Relaxed structures: amorphous Mo55Ni17Ti17Co11

A learned potential made each cell by melting and quenching, and DFT then relaxed it at 0 K.

A cell of the glass, with its volume free (Co10Mo54Ni17Ti17), relaxed in r2SCAN:
98
Lattice="11.2673 0 0 0 11.2673 0 0 0 11.2673" pbc="T T T"
Ni 1.195 6.728 0.05
Ti 10.421 2.446 0.053
Mo 7.458 1.623 0.311
Ti 9.454 11.018 0.385
Ni 5.03 0.586 0.505
Mo 10.088 6.652 0.492
Ti 2.801 4.742 0.561
Co 2.599 10.59 0.578
Mo 0.211 9.251 0.747
Mo 8.532 4.234 0.849
Co 0.068 4.574 0.789
Mo 7.065 9.963 1.199
Co 7.679 6.98 1.397
Mo 5.278 7.549 1.395
Mo 2.648 8.072 1.426
Mo 0.589 0.767 1.502
Mo 5.917 5.206 1.752
Ni 1.693 3.047 1.916
Co 9.198 1.552 2.147
Ni 9.148 8.636 2.078
Mo 4.494 3.063 2.174
Mo 4.542 9.888 2.252
Mo 3.362 0.958 2.68
Ni 3.526 5.701 2.718
Ti 1.138 5.874 2.662
Mo 6.496 0.693 2.775
Mo 9.631 5.893 2.839
Mo 10.531 3.38 2.949
Mo 7.393 3.444 2.969
Mo 0.025 8.311 3.07
Mo 1.7 10.336 3.099
Ti 9.734 10.778 3.248
Mo 7.07 9.023 3.531
Mo 0.412 1.328 3.955
Mo 7.185 6.131 3.994
Mo 4.942 7.367 3.984
Ti 2.572 3.338 4.23
Co 5.003 4.552 4.247
Mo 2.525 8.139 4.17
Ni 0.513 4.728 4.644
Mo 8.555 1.919 4.664
Mo 5.35 1.968 4.66
Mo 4.602 10.235 4.777
Mo 9.347 7.29 4.921
Ni 9.234 4.627 4.963
Co 3.004 1.07 5.11
Ni 0.491 6.963 5.167
Ni 8.987 9.752 5.244
Mo 3.017 5.696 5.388
Ti 0.329 9.826 5.394
Mo 6.958 11.139 5.361
Ni 10.815 2.946 5.725
Mo 6.956 3.971 5.713
Mo 6.924 8.362 6.064
Co 5.596 5.946 6.174
Ni 1.04 1.223 6.299
Mo 9.776 0.603 6.374
Mo 4.115 7.939 6.396
Mo 4.453 3.421 6.632
Mo 2.691 10.239 6.614
Ni 4.628 0.762 6.855
Mo 1.703 4.04 7.005
Mo 10.779 5.321 7.007
Mo 9.964 8.432 7.081
Mo 1.423 7.787 7.209
Mo 8.919 3.331 7.251
Ti 8.246 6.076 7.289
Mo 6.972 1.639 7.363
Ni 8.084 10.402 7.525
Co 3.648 5.876 7.848
Ti 5.519 9.987 7.787
Mo 0.559 10.702 7.92
Mo 2.608 1.793 8.173
Mo 11.131 2.414 8.256
Mo 6.089 4.521 8.414
Mo 5.835 7.202 8.37
Co 7.957 8.327 8.693
Ni 3.557 8.403 8.725
Mo 9.106 1.105 9.157
Ti 1.498 5.766 9.196
Mo 5.32 1.623 9.306
Mo 3.657 3.908 9.337
Mo 10.341 7.217 9.309
Mo 9.942 9.876 9.294
Ti 3.297 11.015 9.271
Ni 7.884 3.312 9.708
Ti 9.998 4.636 9.658
Ti 1.58 8.798 9.873
Mo 7.066 10.886 9.903
Ni 1.251 3.31 10.145
Mo 0.69 0.399 10.229
Ti 7.496 6.056 10.355
Ti 4.268 6.453 10.363
Co 6.512 8.221 10.572
Ti 4.57 9.438 10.843
Ni 8.772 8.602 10.999
Mo 5.641 3.486 11.13
Ti 2.979 1.831 11.19

A cell of the glass, with its volume free (Co12Mo56Ni17Ti17), relaxed in r2SCAN:
102
Lattice="11.4033 0 0 0 11.4033 0 0 0 11.4033" pbc="T T T"
Mo 3.145 0.902 0.045
Mo 0.399 10.284 0.02
Mo 0.658 5.137 0.099
Mo 1.933 7.89 0.1
Ti 5.248 4.869 0.438
Mo 4.382 7.864 0.693
Mo 2.834 3.295 0.841
Co 9.663 5.73 0.958
Mo 5.285 10.556 0.963
Mo 5.526 1.978 1.115
Co 7.687 9.436 1.182
Ti 6.815 7.245 1.323
Mo 2.915 5.675 1.6
Mo 2.659 10.194 1.561
Mo 1.138 1.08 1.811
Ti 9.535 8.005 1.783
Mo 8.411 1.816 1.917
Mo 10.725 3.294 1.862
Mo 7.48 4.244 1.871
Ti 9.617 10.804 1.961
Ni 0.411 8.965 2.187
Ti 0.448 6.466 2.41
Co 6.897 11.319 2.561
Ni 5.211 5.922 2.783
Ti 4.092 0.85 2.951
Mo 2.848 8.05 2.953
Ti 4.295 3.674 3.215
Mo 1.374 3.787 3.157
Ni 7.67 6.595 3.437
Mo 9.645 5.112 3.451
Co 6.467 2.129 3.614
Mo 4.785 9.645 3.609
Ti 7.736 9.139 3.722
Ti 10.927 1.24 3.787
Mo 1.753 10.601 3.859
Co 10.375 9.849 3.972
Co 8.828 2.882 4.077
Mo 2.668 6.009 4.282
Ni 9.846 7.491 4.303
Mo 8.669 0.34 4.547
Ti 6.728 4.525 4.484
Mo 5.338 7.366 4.711
Mo 2.09 1.734 4.763
Mo 0.807 8.141 4.812
Mo 6.139 0.019 4.98
Ni 0.202 5.622 4.953
Ni 11.098 3.258 5.098
Co 4.517 5.096 5.377
Ni 3.682 11.354 5.403
Mo 4.668 2.475 5.622
Mo 0.3 10.909 5.85
Mo 2.09 3.899 5.936
Mo 7.934 7.038 5.917
Mo 3.441 8.787 5.911
Mo 9.04 4.546 6.017
Ti 7.332 2.174 6.129
Ni 6.478 9.206 6.06
Ti 9.43 9.452 6.263
Mo 9.803 1.651 6.64
Mo 10.533 6.89 6.815
Ni 6.462 4.521 6.859
Mo 2.148 6.306 6.851
Ni 0.861 1.844 7.08
Co 5.182 0.315 7.223
Mo 5.378 6.93 7.235
Co 0.847 8.8 7.158
Mo 11.099 4.395 7.432
Ti 2.516 10.7 7.516
Co 3.233 1.822 7.653
Mo 4.011 4.388 7.669
Ti 7.537 11.105 7.941
Mo 5.871 2.35 8.217
Ni 7.606 8.618 8.225
Mo 5.087 9.526 8.178
Mo 7.932 6.176 8.294
Mo 10.709 11.051 8.257
Mo 8.464 3.619 8.394
Mo 3.108 8.034 8.709
Mo 10.101 8.345 8.797
Ni 10.816 2.338 9.004
Ti 1.597 3.774 9.039
Mo 0.987 6.727 9.128
Ni 8.661 1.264 9.217
Ni 5.837 4.764 9.229
Ti 1.391 0.818 9.419
Co 1.093 9.401 9.387
Mo 10.147 5.678 9.689
Ni 5.364 0.43 9.868
Mo 5.651 7.159 9.931
Mo 4.157 2.85 9.978
Mo 3.344 5.672 10.195
Mo 3.455 10.058 10.339
Mo 6.476 9.467 10.397
Mo 9.31 9.982 10.519
Mo 6.923 2.814 10.684
Co 8.382 7.659 10.673
Mo 7.71 5.321 10.805
Mo 9.547 3.355 10.994
Ni 0.78 2.61 11.067
Ti 7.516 0.323 11.243
Mo 10.403 0.921 11.176
Ni 10.903 7.674 11.238

A cell of the glass, with its volume free (Co10Mo54Ni17Ti17), relaxed in r2SCAN:
98
Lattice="11.2472 0 0 0 11.2472 0 0 0 11.2472" pbc="T T T"
Mo 4.732 2.776 0.244
Ni 9.365 4.346 0.348
Mo 8.661 0.199 0.431
Ti 1.779 1.896 0.612
Ni 11.24 10.615 0.569
Ni 4.809 5.34 0.702
Ti 7.631 2.727 0.839
Mo 9.383 8.734 0.965
Mo 2.779 6.821 1.067
Mo 5.461 7.877 1.122
Mo 0.431 4.838 1.192
Mo 10.422 1.98 1.335
Co 6.212 0.919 1.374
Mo 2.369 10.048 1.429
Mo 0.504 7.733 1.543
Mo 7.045 5.097 1.648
Ni 9.463 6.242 1.797
Mo 4.791 10.189 1.91
Mo 3.2 4.125 2.025
Mo 7.462 10.019 2.504
Ni 7.483 7.426 2.58
Ti 3.765 1.524 2.685
Mo 1.123 0.557 2.838
Mo 10.019 10.729 2.806
Ni 8.212 1.354 2.874
Mo 9.268 3.761 2.891
Mo 6.09 3.191 3.101
Mo 1.013 3.377 3.214
Ti 5.027 6.047 3.272
Mo 3.074 8.258 3.264
Co 2.15 5.936 3.505
Co 0.852 9.293 3.524
Ti 9.731 8.164 3.631
Mo 11.032 5.787 3.702
Mo 6.088 0.398 3.981
Mo 5.606 8.67 3.975
Mo 8.09 5.538 4.161
Mo 3.216 10.79 4.346
Mo 10.319 1.616 4.39
Mo 3.652 4.105 4.515
Ni 7.828 8.353 5.038
Mo 8.4 10.882 5.026
Mo 1.951 2.034 5.108
Mo 7.827 2.625 5.187
Ni 6.06 4.476 5.333
Mo 3.724 6.99 5.413
Mo 0.971 7.741 5.437
Mo 0.543 10.866 5.428
Ti 4.823 1.855 5.518
Mo 10.333 3.832 5.609
Mo 1.479 4.917 6.013
Mo 9.902 6.537 5.969
Ti 6.438 6.816 6.139
Co 2.778 9.252 6.188
Ti 5.195 10.065 6.197
Mo 9.88 9.003 6.529
Ni 8.152 4.827 6.738
Ni 2.727 0.434 6.817
Mo 6.962 0.77 6.993
Co 3.243 2.924 7.035
Mo 4.118 5.253 7.073
Mo 9.787 0.152 7.205
Mo 0.525 2.33 7.278
Ti 6.304 3.451 7.602
Mo 7.533 9.376 7.618
Mo 9.045 2.523 7.824
Ti 2.239 7.269 7.842
Ni 4.694 7.96 7.783
Mo 0.812 9.983 7.899
Mo 10.782 5.067 8.015
Ti 4.674 1.177 8.239
Mo 8.502 7.034 8.237
Ni 11.076 7.604 8.255
Ni 6.308 5.818 8.411
Co 2.144 4.515 8.465
Ti 3.296 10.01 8.491
Co 5.681 10.387 8.879
Ni 4.42 3.63 9.13
Co 8.356 0.209 9.169
Ti 2.35 2.053 9.248
Mo 8.499 4.535 9.296
Ni 6.3 8.029 9.522
Ti 9.473 9.313 9.619
Ti 10.976 0.682 9.742
Ti 4.357 6.201 9.796
Mo 6.576 1.733 9.896
Mo 0.112 3.553 10.025
Mo 1.361 6.198 10.133
Ni 9.182 2.264 10.28
Mo 0.989 8.768 10.33
Ni 1.995 11.021 10.346
Co 6.44 4.399 10.451
Mo 10.206 6.547 10.522
Mo 3.988 8.828 10.577
Co 2.687 4.18 10.86
Mo 4.315 0.303 10.957
Ti 7.688 6.823 10.966
Mo 6.78 9.969 11

A cell of the glass, with its volume free (Co12Mo56Ni17Ti17), relaxed in r2SCAN:
102
Lattice="11.3859 0 0 0 11.3859 0 0 0 11.3859" pbc="T T T"
Mo 10.378 8.016 0.136
Mo 3.171 11.018 0.061
Mo 0.452 0.71 0.186
Mo 5.55 1.206 0.514
Mo 7.832 2.782 0.522
Mo 10.865 3.474 0.543
Mo 5.826 7.339 0.88
Mo 9.441 5.603 1.015
Co 9.538 1.201 1.121
Mo 0.769 6.174 1.058
Ni 1.449 8.569 1.215
Mo 5.206 4.134 1.49
Mo 3.278 1.855 1.713
Ti 7.561 10.99 1.676
Mo 3.327 6.243 1.807
Ni 1.726 3.853 1.891
Mo 4.072 9.144 1.925
Mo 10.486 10.334 1.994
Ni 7.183 5.422 2.057
Mo 8.26 7.954 2.114
Ti 1.694 10.767 2.448
Mo 0.107 1.863 2.627
Mo 8.612 3.414 2.915
Co 6.424 9.312 2.89
Mo 6.296 2.041 2.982
Ti 10.99 7.688 2.976
Mo 4.48 0.022 3.051
Mo 10.823 4.7 3.118
Co 1.541 5.741 3.377
Mo 5.268 6.835 3.359
Mo 8.966 0.904 3.484
Mo 3.768 4.094 3.483
Mo 2.333 8.122 3.604
Mo 8.79 6.308 3.867
Mo 2.547 1.744 4.111
Mo 9.141 9.696 4.199
Ti 6.314 4.619 4.421
Ti 0.103 0.151 4.733
Ti 4.604 9.16 4.771
Ni 2.46 10.623 4.829
Mo 6.661 11.154 4.839
Co 10.368 2.469 4.942
Mo 1.232 3.837 4.888
Co 0.355 9.124 4.899
Ti 7.085 8.168 5.035
Mo 3.248 6.23 5.055
Co 7.608 2.437 5.197
Mo 4.963 1.894 5.311
Ti 9.27 4.551 5.531
Mo 0.39 6.491 5.498
Mo 8.956 0.621 6.057
Mo 9.691 7.765 6.138
Mo 3.724 4.082 6.337
Co 7.582 5.936 6.258
Mo 2.644 8.538 6.306
Ti 2.136 1.932 6.639
Ti 5.392 6.578 6.578
Ni 8.043 9.771 6.75
Ni 10.454 10.228 6.701
Mo 4.007 11.23 6.775
Mo 6.41 3.636 6.915
Co 11.155 3.901 6.87
Ni 1.4 10.877 7.066
Mo 11.034 1.484 7.331
Mo 5.5 9.34 7.33
Mo 6.649 0.723 7.39
Mo 1.508 5.418 7.604
Mo 0.59 8.478 7.664
Ti 8.853 2.973 7.759
Ni 4.511 2.151 7.942
Mo 10.124 5.952 8.023
Ti 7.701 7.61 8.006
Mo 3.431 6.995 8.437
Ni 7.447 5.19 8.508
Co 8.918 11.377 8.463
Mo 4.767 4.735 8.736
Ni 2.556 3.285 8.755
Mo 9.805 8.949 8.919
Mo 3.183 9.58 8.865
Ni 7.137 9.922 9.029
Co 11.235 11.077 8.955
Ti 2.379 0.795 9.153
Mo 0.129 3.294 9.273
Ni 5.03 0.247 9.404
Mo 6.738 2.54 9.4
Mo 5.678 7.546 9.635
Mo 1.059 7.323 9.786
Mo 9.708 1.632 9.993
Ni 9.02 4.133 10.005
Ni 8.73 6.631 10.084
Co 10.941 5.518 10.277
Mo 4.415 2.863 10.498
Ni 7.515 0.311 10.585
Ti 2.166 4.927 10.649
Mo 0.893 9.808 10.597
Ti 6.826 5.096 10.851
Co 4.421 5.597 10.916
Ni 9.692 10.625 10.921
Ti 5.54 9.899 11.041
Ni 1.986 2.516 11.059
Ti 3.322 7.946 11.075
Mo 7.933 8.819 11.151

A cell of the glass, with its volume free (Co10Mo54Ni17Ti17), relaxed in r2SCAN:
98
Lattice="11.2616 0 0 0 11.2616 0 0 0 11.2616" pbc="T T T"
Mo 8 11.072 0.023
Ni 6.183 1.365 0.377
Mo 10.474 0.822 0.616
Mo 2.832 6.583 0.566
Mo 10.338 9.262 0.768
Mo 1.576 10.641 0.931
Mo 0.239 6.513 1.033
Mo 3.925 0.751 1.118
Mo 11.091 3.348 1.215
Ti 3.688 3.834 1.17
Mo 8.943 6.74 1.281
Ti 5.897 6.062 1.523
Ti 4.131 8.946 1.686
Mo 8.218 4.353 1.788
Ni 8.098 1.644 1.984
Mo 7.162 8.608 1.966
Ni 1.598 4.736 2.208
Mo 6.018 2.95 2.335
Mo 1.534 8.434 2.338
Mo 1.495 1.808 2.464
Mo 8.903 10.652 2.505
Ti 6.012 11.062 2.458
Co 0.146 10.758 2.818
Ni 3.616 6.39 2.873
Co 3.884 2.14 3.018
Mo 10.224 5.097 3.228
Ti 10.101 8.125 3.287
Ti 10.058 1.948 3.528
Mo 3.003 10.982 3.465
Ti 3.038 4.143 3.981
Mo 5.658 4.866 4.016
Mo 1.261 6.502 3.999
Mo 5.481 7.722 4.024
Mo 7.887 6.43 4.124
Mo 7.874 3.336 4.247
Ni 0.671 3.42 4.33
Co 7.751 9.28 4.336
Ni 3.107 8.446 4.402
Mo 7.539 0.634 4.562
Ni 0.843 0.823 4.734
Mo 0.803 9.426 4.757
Mo 5.084 10.206 4.91
Mo 9.871 10.813 4.857
Mo 5.101 1.626 4.989
Co 3.371 6.248 5.339
Co 10.651 6.466 5.393
Mo 2.699 2.072 5.704
Mo 9.695 4.232 5.783
Ti 9.666 8.321 6.001
Mo 2.671 10.6 6.094
Mo 5.681 6.21 6.273
Ni 9.03 1.601 6.378
Ti 4.19 4.022 6.425
Ti 1.441 4.88 6.359
Ti 6.772 8.748 6.421
Mo 6.906 3.036 6.566
Ni 4.13 8.332 6.732
Ti 0.161 2.171 6.752
Ti 1.606 7.725 6.768
Ni 8.528 10.441 6.837
Ni 6.577 0.434 6.874
Mo 8.036 6.024 6.98
Mo 11.181 10.68 7.096
Ni 4.567 1.711 7.519
Co 3.481 6.14 7.812
Mo 10.291 6.193 7.987
Mo 4.739 10.456 7.988
Co 0.067 4.143 8.126
Ni 2.244 1 8.201
Ni 2.153 9.689 8.222
Ti 8.824 3.559 8.358
Mo 5.853 4.49 8.392
Ti 8.639 8.293 8.427
Ni 11.239 8.568 8.424
Mo 2.606 3.531 8.523
Mo 5.901 7.528 8.679
Mo 9.156 0.782 8.772
Co 7.144 10.244 8.86
Ti 6.628 1.535 9.122
Mo 1.348 6.179 9.262
Mo 3.599 8.078 9.533
Mo 11.181 2.479 9.688
Mo 0.537 11.057 9.651
Co 9.675 9.93 9.77
Mo 4.268 2.18 9.936
Ti 7.723 5.852 9.979
Mo 4.232 5.307 10.141
Ni 10.159 7.379 10.24
Mo 3.262 10.703 10.155
Mo 10.176 4.844 10.638
Mo 1.325 8.508 10.611
Mo 7.782 8.441 10.817
Mo 5.577 10.044 10.76
Mo 6.262 3.774 10.946
Mo 1.96 1.867 11.025
Mo 8.61 2.601 10.964
Ni 1.616 4.432 10.977
Co 5.386 7.574 11.185

A cell of the glass, with its volume free (Co12Mo56Ni17Ti17), relaxed in r2SCAN:
102
Lattice="11.3925 0 0 0 11.3925 0 0 0 11.3925" pbc="T T T"
Mo 7.478 9.513 0.066
Mo 0.937 0.484 0.224
Mo 1.746 5.132 0.304
Co 4.415 6.061 0.289
Ti 6.617 6.949 0.337
Mo 9.767 10.809 0.423
Ti 9.928 2.274 0.482
Co 3.996 3.833 0.737
Mo 2.792 7.787 1.082
Mo 5.272 1.952 1.168
Ti 9.427 7.442 1.235
Co 8.306 5.066 1.263
Ni 3.476 0.25 1.374
Mo 5.057 9.449 1.436
Mo 1.962 2.692 1.547
Co 7.441 2.876 1.507
Mo 0.589 9.482 1.486
Mo 6.856 11.324 1.91
Mo 10.885 3.794 2.042
Ti 5.805 4.783 2.311
Ti 0.463 6.051 2.426
Ni 4.953 7.181 2.529
Mo 3.095 5.391 2.646
Mo 9.341 10.035 2.711
Mo 11.25 0.887 2.783
Mo 7.307 8.284 2.792
Mo 8.801 1.414 2.88
Co 4.011 2.948 3.06
Ni 10.838 8.022 3.166
Mo 3.135 9.616 3.194
Mo 2.249 0.757 3.426
Ni 8.925 6.576 3.563
Ni 1.785 7.652 3.577
Ti 8.457 4.18 3.697
Mo 4.733 0.152 3.771
Ti 6.201 2.298 3.931
Co 5.514 9.133 3.996
Mo 1.638 3.454 4.12
Ni 6.454 6.125 4.339
Mo 0.659 9.979 4.317
Ni 10.744 5.021 4.486
Mo 7.336 10.888 4.478
Mo 10.638 2.543 4.691
Ti 4.192 7.448 4.886
Ni 9.983 0.021 4.954
Ti 4.336 4.665 5.003
Co 2.034 5.752 5.033
Mo 9.369 8.904 4.998
Mo 3.713 2.091 5.455
Mo 8.199 1.81 5.606
Ti 11.266 7.104 5.569
Ni 6.697 4.017 5.735
Ti 6.932 8.247 5.846
Ti 1.098 1.161 5.951
Mo 2.046 8.458 6.008
Mo 8.365 6.153 6.051
Mo 3.109 10.823 6.129
Co 5.477 10.171 6.215
Mo 9.389 3.895 6.508
Mo 5.79 1.077 6.672
Ni 0.235 5.036 6.789
Ni 5.809 6.147 6.781
Mo 8.262 10.655 6.808
Ti 2.201 3.796 6.894
Mo 0.034 10.086 6.853
Mo 10.259 1.254 7.308
Mo 3.184 6.174 7.407
Mo 9.52 8.387 7.548
Mo 4.671 8.332 7.638
Mo 4.914 3.84 7.694
Co 3.351 1.736 7.877
Mo 7.395 4.59 8.225
Mo 7.945 1.88 8.339
Mo 0.502 7.335 8.29
Mo 9.751 5.928 8.389
Mo 2.352 9.099 8.52
Co 1.081 2.528 8.597
Mo 1.55 0.251 8.656
Ni 4.092 10.956 8.716
Mo 7.2 7.863 8.798
Mo 6.495 10.596 8.856
Ti 10.236 3.45 9.07
Ni 0.922 5.044 9.199
Mo 8.962 10.62 9.216
Mo 5.493 1.88 9.348
Ni 5.353 6.07 9.265
Mo 3.234 4.079 9.713
Ti 0.045 9.865 9.747
Ni 10.576 1.083 9.836
Mo 2.963 6.91 9.855
Mo 9.465 7.984 10.169
Mo 4.933 8.679 10.204
Co 8.019 5.852 10.256
Mo 3.154 1.495 10.526
Co 8.232 3.464 10.52
Ni 0.647 3.056 10.799
Ti 6.016 4.178 10.807
Ti 7.629 1.048 10.927
Mo 0.583 7.54 10.991
Mo 2.797 9.992 10.984
Ni 5.231 11.242 10.986
Mo 10.334 5.203 11.171
